Relaxed structures: Pm-3m NbIr3(110) on Fm-3m CdO(100)

3 cells of NbIr3(110) on 6 of CdO(100), with [1-11] along [011]; the film is strained by +4.8% and −1.2% in the plane and −0.7% along its normal. The learned potential PET-MAD placed the film on the substrate, for up to three pairs of terminations. DFT then relaxed up to 6 Å on each side of the interface, with the rest of the substrate held and the rest of the film rigid, and the same atoms of each slab alone.

The interface (60 Cd, 45 Ir, 15 Nb and 60 O atoms), relaxed in r2SCAN+rVV10:
180
Lattice="6.6548 0 0 0 9.9822 0 0 0 50.4" pbc="T T F"
Cd 1.665 1.662 7.374
Cd 4.992 1.662 7.374
O 0 3.326 7.367
O 3.327 3.326 7.367
Cd 1.665 4.989 7.374
Cd 4.992 4.989 7.374
O 0 6.654 7.367
O 3.327 6.654 7.367
Cd 1.665 8.317 7.374
Cd 4.992 8.317 7.374
O 0 9.981 7.367
O 3.327 9.981 7.367
O 1.66 1.662 9.71
O 4.987 1.662 9.71
Cd 3.325 3.325 9.698
Cd 6.652 3.325 9.698
O 1.66 4.989 9.71
O 4.987 4.989 9.71
Cd 3.325 6.652 9.698
Cd 6.652 6.652 9.698
O 1.66 8.317 9.71
O 4.987 8.317 9.71
Cd 3.325 9.98 9.698
Cd 6.652 9.98 9.698
O 0 0 12.038
O 3.327 0 12.038
Cd 1.664 1.664 12.038
Cd 4.991 1.664 12.038
O 0 3.327 12.038
O 3.327 3.327 12.038
Cd 1.664 4.991 12.038
Cd 4.991 4.991 12.038
O 0 6.655 12.038
O 3.327 6.655 12.038
Cd 1.664 8.319 12.038
Cd 4.991 8.319 12.038
Cd 0 0 14.391
Cd 3.327 0 14.391
O 1.664 1.664 14.391
O 4.991 1.664 14.391
Cd 0 3.327 14.391
Cd 3.327 3.327 14.391
O 1.664 4.991 14.391
O 4.991 4.991 14.391
Cd 0 6.655 14.391
Cd 3.327 6.655 14.391
O 1.664 8.319 14.391
O 4.991 8.319 14.391
O 0 0 16.744
O 3.327 0 16.744
Cd 1.664 1.664 16.744
Cd 4.991 1.664 16.744
O 0 3.327 16.744
O 3.327 3.327 16.744
Cd 1.664 4.991 16.744
Cd 4.991 4.991 16.744
O 0 6.655 16.744
O 3.327 6.655 16.744
Cd 1.664 8.319 16.744
Cd 4.991 8.319 16.744
Cd 0 0 19.097
Cd 3.327 0 19.097
O 1.664 1.664 19.097
O 4.991 1.664 19.097
Cd 0 3.327 19.097
Cd 3.327 3.327 19.097
O 1.664 4.991 19.097
O 4.991 4.991 19.097
Cd 0 6.655 19.097
Cd 3.327 6.655 19.097
O 1.664 8.319 19.097
O 4.991 8.319 19.097
O 0 0 21.45
O 3.327 0 21.45
Cd 1.664 1.664 21.45
Cd 4.991 1.664 21.45
O 0 3.327 21.45
O 3.327 3.327 21.45
Cd 1.664 4.991 21.45
Cd 4.991 4.991 21.45
O 0 6.655 21.45
O 3.327 6.655 21.45
Cd 1.664 8.319 21.45
Cd 4.991 8.319 21.45
Cd 0 0 23.803
Cd 3.327 0 23.803
O 1.664 1.664 23.803
O 4.991 1.664 23.803
Cd 0 3.327 23.803
Cd 3.327 3.327 23.803
O 1.664 4.991 23.803
O 4.991 4.991 23.803
Cd 0 6.655 23.803
Cd 3.327 6.655 23.803
O 1.664 8.319 23.803
O 4.991 8.319 23.803
Cd 1.682 1.649 26.102
Cd 5.017 1.661 26.118
Cd 1.641 4.993 26.073
Cd 4.986 4.993 26.076
Cd 1.681 8.339 26.108
Cd 4.973 8.331 26.127
O 0.004 3.328 26.209
O 3.335 3.345 26.184
O 3.302 6.645 26.18
O 6.622 6.651 26.17
O 6.599 9.969 26.263
O 3.433 0.024 26.361
O 1.747 1.837 28.311
O 4.973 5.002 28.334
O 1.522 8.079 28.312
Cd 3.366 3.375 28.472
Cd 6.64 3.386 28.517
Cd 3.231 6.572 28.462
Cd 6.523 6.654 28.486
Cd 0.318 9.868 28.571
Cd 3.309 0.291 28.757
O 1.635 4.963 28.973
O 5.48 1.475 29.055
O 4.493 8.333 29.068
Nb 1.669 4.907 30.941
Nb 3.995 8.248 30.945
Nb 6.02 1.518 30.957
Ir 1.677 9.847 31.088
Ir 3.865 3.231 31.163
Ir 6.119 6.522 31.192
Ir 3.894 0.711 32.214
Ir 1.641 2.362 32.232
Ir 6.138 3.998 32.18
Ir 3.859 5.734 32.203
Ir 1.706 7.385 32.227
Ir 6.109 9.045 32.239
Ir 6.103 1.556 33.681
Nb 3.879 3.233 33.709
Ir 1.666 4.88 33.677
Nb 6.114 6.553 33.716
Ir 3.888 8.211 33.688
Nb 1.668 9.89 33.678
Ir 3.882 0.729 35.012
Ir 1.665 2.384 35.011
Ir 6.101 4.059 35.006
Ir 3.887 5.71 35.009
Ir 1.671 7.386 35.012
Ir 6.11 9.044 35.016
Nb 6.104 1.56 36.381
Ir 3.886 3.224 36.381
Nb 1.667 4.887 36.381
Ir 6.104 6.551 36.381
Nb 3.885 8.215 36.381
Ir 1.667 9.879 36.381
Ir 3.885 0.729 37.745
Ir 1.666 2.392 37.747
Ir 6.103 4.056 37.745
Ir 3.884 5.72 37.747
Ir 1.667 7.384 37.745
Ir 6.102 9.047 37.747
Ir 6.103 1.559 39.104
Nb 3.884 3.229 39.14
Ir 1.666 4.887 39.104
Nb 6.102 6.556 39.14
Ir 3.884 8.214 39.104
Nb 1.666 9.884 39.14
Ir 3.883 0.719 40.453
Ir 1.668 2.396 40.453
Ir 6.102 4.046 40.453
Ir 3.886 5.724 40.453
Ir 1.665 7.373 40.453
Ir 6.105 9.051 40.453
Ir 3.886 3.226 41.814
Ir 6.104 6.553 41.814
Ir 1.668 9.881 41.814
Nb 6.103 1.57 41.914
Nb 1.667 4.897 41.914
Nb 3.885 8.224 41.914
Ir 3.924 0.72 43.057
Ir 1.637 2.397 43.057
Ir 6.142 4.047 43.057
Ir 3.855 5.725 43.057
Ir 1.705 7.374 43.057
Ir 6.073 9.052 43.057

The strained slab of Pm-3m NbIr3(110) alone (45 Ir and 15 Nb atoms), relaxed in r2SCAN+rVV10:
60
Lattice="6.6548 0 0 0 9.9822 0 0 0 25.6" pbc="T T F"
Nb 6.103 1.565 6.833
Ir 3.884 3.228 6.826
Nb 1.667 4.892 6.833
Ir 6.103 6.556 6.826
Nb 3.885 8.22 6.833
Ir 1.666 9.883 6.826
Ir 3.891 0.728 7.908
Ir 1.663 2.397 7.908
Ir 6.109 4.056 7.907
Ir 3.881 5.725 7.908
Ir 1.672 7.383 7.908
Ir 6.099 9.052 7.908
Ir 6.104 1.563 9.359
Nb 3.885 3.23 9.399
Ir 1.668 4.891 9.359
Nb 6.104 6.558 9.399
Ir 3.886 8.218 9.359
Nb 1.667 9.884 9.399
Ir 3.889 0.746 10.733
Ir 1.664 2.383 10.733
Ir 6.107 4.073 10.733
Ir 3.882 5.71 10.733
Ir 1.671 7.401 10.733
Ir 6.101 9.038 10.733
Nb 6.104 1.565 12.108
Ir 3.886 3.229 12.108
Nb 1.668 4.892 12.108
Ir 6.105 6.556 12.108
Nb 3.886 8.22 12.108
Ir 1.668 9.884 12.108
Ir 3.886 0.734 13.472
Ir 1.666 2.397 13.475
Ir 6.104 4.061 13.472
Ir 3.885 5.725 13.475
Ir 1.667 7.389 13.472
Ir 6.103 9.052 13.475
Ir 6.104 1.564 14.831
Ir 1.667 4.892 14.831
Ir 3.885 8.219 14.831
Nb 3.885 3.234 14.867
Nb 6.103 6.561 14.867
Nb 1.667 9.889 14.867
Ir 3.884 0.724 16.18
Ir 1.669 2.401 16.18
Ir 6.103 4.051 16.18
Ir 3.887 5.729 16.18
Ir 1.666 7.378 16.18
Ir 6.105 9.056 16.18
Ir 3.887 3.231 17.541
Ir 6.105 6.558 17.541
Ir 1.668 9.886 17.541
Nb 6.104 1.575 17.642
Nb 1.668 4.902 17.642
Nb 3.886 8.229 17.642
Ir 3.924 0.725 18.785
Ir 1.638 2.402 18.784
Ir 6.143 4.052 18.785
Ir 3.856 5.73 18.784
Ir 1.706 7.379 18.785
Ir 6.074 9.057 18.784

The interface (60 Cd, 45 Ir, 15 Nb and 60 O atoms), relaxed in r2SCAN+rVV10:
180
Lattice="6.6548 0 0 0 9.9822 0 0 0 50.4" pbc="T T F"
Cd 1.665 1.662 7.509
Cd 4.992 1.662 7.509
O 0 3.326 7.501
O 3.327 3.326 7.501
Cd 1.665 4.989 7.509
Cd 4.992 4.989 7.509
O 0 6.654 7.501
O 3.327 6.654 7.501
Cd 1.665 8.317 7.509
Cd 4.992 8.317 7.509
O 0 9.981 7.501
O 3.327 9.981 7.501
O 1.66 1.662 9.845
O 4.987 1.662 9.845
Cd 3.325 3.325 9.833
Cd 6.652 3.325 9.833
O 1.66 4.989 9.845
O 4.987 4.989 9.845
Cd 3.325 6.652 9.833
Cd 6.652 6.652 9.833
O 1.66 8.317 9.845
O 4.987 8.317 9.845
Cd 3.325 9.98 9.833
Cd 6.652 9.98 9.833
O 0 0 12.173
O 3.327 0 12.173
Cd 1.664 1.664 12.173
Cd 4.991 1.664 12.173
O 0 3.327 12.173
O 3.327 3.327 12.173
Cd 1.664 4.991 12.173
Cd 4.991 4.991 12.173
O 0 6.655 12.173
O 3.327 6.655 12.173
Cd 1.664 8.319 12.173
Cd 4.991 8.319 12.173
Cd 0 0 14.526
Cd 3.327 0 14.526
O 1.664 1.664 14.526
O 4.991 1.664 14.526
Cd 0 3.327 14.526
Cd 3.327 3.327 14.526
O 1.664 4.991 14.526
O 4.991 4.991 14.526
Cd 0 6.655 14.526
Cd 3.327 6.655 14.526
O 1.664 8.319 14.526
O 4.991 8.319 14.526
O 0 0 16.879
O 3.327 0 16.879
Cd 1.664 1.664 16.879
Cd 4.991 1.664 16.879
O 0 3.327 16.879
O 3.327 3.327 16.879
Cd 1.664 4.991 16.879
Cd 4.991 4.991 16.879
O 0 6.655 16.879
O 3.327 6.655 16.879
Cd 1.664 8.319 16.879
Cd 4.991 8.319 16.879
Cd 0 0 19.231
Cd 3.327 0 19.231
O 1.664 1.664 19.231
O 4.991 1.664 19.231
Cd 0 3.327 19.231
Cd 3.327 3.327 19.231
O 1.664 4.991 19.231
O 4.991 4.991 19.231
Cd 0 6.655 19.231
Cd 3.327 6.655 19.231
O 1.664 8.319 19.231
O 4.991 8.319 19.231
O 0 0 21.584
O 3.327 0 21.584
Cd 1.664 1.664 21.584
Cd 4.991 1.664 21.584
O 0 3.327 21.584
O 3.327 3.327 21.584
Cd 1.664 4.991 21.584
Cd 4.991 4.991 21.584
O 0 6.655 21.584
O 3.327 6.655 21.584
Cd 1.664 8.319 21.584
Cd 4.991 8.319 21.584
Cd 0 0 23.937
Cd 3.327 0 23.937
O 1.664 1.664 23.937
O 4.991 1.664 23.937
Cd 0 3.327 23.937
Cd 3.327 3.327 23.937
O 1.664 4.991 23.937
O 4.991 4.991 23.937
Cd 0 6.655 23.937
Cd 3.327 6.655 23.937
O 1.664 8.319 23.937
O 4.991 8.319 23.937
Cd 1.664 8.319 26.188
O 6.604 0.002 26.344
O 3.39 0.05 26.318
Cd 1.623 1.641 26.251
Cd 5.035 1.676 26.283
O 3.312 3.287 26.316
O 0.015 3.369 26.316
Cd 1.704 5.014 26.251
Cd 4.948 4.979 26.283
O 6.591 6.605 26.319
O 3.379 6.652 26.346
Cd 4.991 8.319 26.25
O 1.664 8.319 28.353
Cd 3.251 0.05 28.541
Cd 0.076 6.607 28.542
Cd 3.305 3.17 28.573
Cd 0.021 3.485 28.574
O 1.633 1.678 28.707
O 1.694 4.977 28.705
Cd 3.309 6.742 28.736
Cd 0.016 9.896 28.734
O 5.222 1.696 28.818
O 4.757 4.958 28.826
O 4.99 8.319 29.071
Ir 1.648 0.941 30.831
Ir 1.674 5.715 30.831
Ir 5.979 2.374 30.876
Ir 3.998 4.281 30.876
Ir 6.044 7.569 30.918
Ir 3.934 9.071 30.918
Nb 1.662 8.319 32.038
Nb 3.84 1.643 32.094
Ir 1.662 3.328 32.149
Nb 6.137 5.012 32.095
Ir 3.87 6.658 32.203
Ir 6.109 9.98 32.203
Ir 1.66 0.827 33.517
Ir 6.097 2.503 33.524
Ir 3.881 4.152 33.525
Ir 1.663 5.829 33.516
Ir 6.111 7.47 33.537
Ir 3.867 9.168 33.536
Nb 1.662 3.328 34.821
Nb 6.096 0.002 34.851
Ir 3.879 1.669 34.867
Ir 6.099 4.987 34.867
Nb 3.883 6.654 34.851
Ir 1.662 8.319 34.866
Ir 1.661 0.832 36.236
Ir 6.099 2.497 36.233
Ir 3.88 4.16 36.236
Ir 1.662 5.824 36.233
Ir 6.098 7.487 36.236
Ir 3.881 9.151 36.233
Ir 6.099 0 37.6
Nb 3.881 1.663 37.599
Ir 1.663 3.328 37.6
Nb 6.099 4.991 37.599
Ir 3.881 6.655 37.6
Nb 1.663 8.318 37.599
Ir 1.663 0.833 38.968
Ir 6.096 2.495 38.968
Ir 3.882 4.16 38.968
Ir 1.659 5.822 38.968
Ir 6.1 7.487 38.968
Ir 3.878 9.149 38.968
Nb 6.097 -0.001 40.32
Ir 3.881 1.66 40.334
Nb 1.66 3.326 40.32
Ir 6.099 4.987 40.334
Nb 3.879 6.654 40.32
Ir 1.662 8.315 40.334
Ir 1.669 0.825 41.782
Ir 6.089 2.5 41.785
Ir 3.887 4.152 41.782
Ir 1.652 5.827 41.785
Ir 6.105 7.48 41.782
Ir 3.87 9.154 41.785
Nb 3.88 1.661 42.889
Ir 1.665 3.323 42.886
Nb 6.098 4.988 42.889
Ir 3.884 6.65 42.886
Nb 1.661 8.316 42.889
Ir 6.102 9.977 42.886

The strained slab of Pm-3m NbIr3(110) alone (45 Ir and 15 Nb atoms), relaxed in r2SCAN+rVV10:
60
Lattice="6.6548 0 0 0 9.9822 0 0 0 25.6" pbc="T T F"
Ir 1.698 0.821 6.819
Ir 6.062 2.513 6.817
Ir 3.916 4.148 6.819
Ir 1.626 5.84 6.817
Ir 6.135 7.475 6.819
Ir 3.844 9.168 6.817
Nb 3.881 1.666 7.982
Nb 6.099 4.993 7.982
Nb 1.663 8.32 7.982
Ir 6.099 0.002 8.069
Ir 1.662 3.33 8.069
Ir 3.88 6.657 8.069
Ir 1.658 0.838 9.439
Ir 6.102 2.492 9.438
Ir 3.876 4.166 9.439
Ir 1.666 5.819 9.438
Ir 6.095 7.493 9.439
Ir 3.884 9.147 9.438
Nb 6.098 0.003 10.753
Ir 3.88 1.665 10.784
Nb 1.662 3.33 10.754
Ir 6.098 4.993 10.784
Nb 3.88 6.658 10.754
Ir 1.662 8.32 10.784
Ir 1.662 0.834 12.131
Ir 6.099 2.498 12.128
Ir 3.88 4.161 12.131
Ir 1.663 5.825 12.128
Ir 6.098 7.488 12.131
Ir 3.881 9.153 12.128
Ir 6.1 0.002 13.495
Nb 3.881 1.665 13.495
Ir 1.663 3.329 13.495
Nb 6.1 4.992 13.495
Ir 3.882 6.656 13.495
Nb 1.663 8.32 13.495
Ir 1.664 0.834 14.864
Ir 6.096 2.496 14.863
Ir 3.882 4.161 14.864
Ir 1.66 5.823 14.863
Ir 6.1 7.489 14.864
Ir 3.878 9.151 14.863
Nb 6.097 0 16.215
Ir 3.881 1.661 16.229
Nb 1.661 3.328 16.215
Ir 6.099 4.989 16.229
Nb 3.879 6.655 16.215
Ir 1.663 8.316 16.229
Ir 1.669 0.826 17.677
Ir 6.089 2.501 17.68
Ir 3.887 4.154 17.677
Ir 1.652 5.828 17.68
Ir 6.105 7.481 17.677
Ir 3.871 9.156 17.68
Nb 3.88 1.662 18.784
Ir 1.666 3.324 18.781
Nb 6.098 4.989 18.784
Ir 3.884 6.651 18.781
Nb 1.662 8.317 18.784
Ir 6.102 9.979 18.781
